Relaxed crystal structures

Hf4Al2CN (P-3m1), relaxed in r2SCAN:
{"group": "P-3m1", "cell": {"a": 3.225, "c": 14.265}, "sites": [["Hf", "2d", "1/3", "2/3", 0.0888], ["Hf", "2d", "1/3", "2/3", 0.4122], ["Al", "2d", "1/3", "2/3", 0.7477], ["C", "1a", 0, 0, 0], ["N", "1b", 0, 0, 0.5]]}
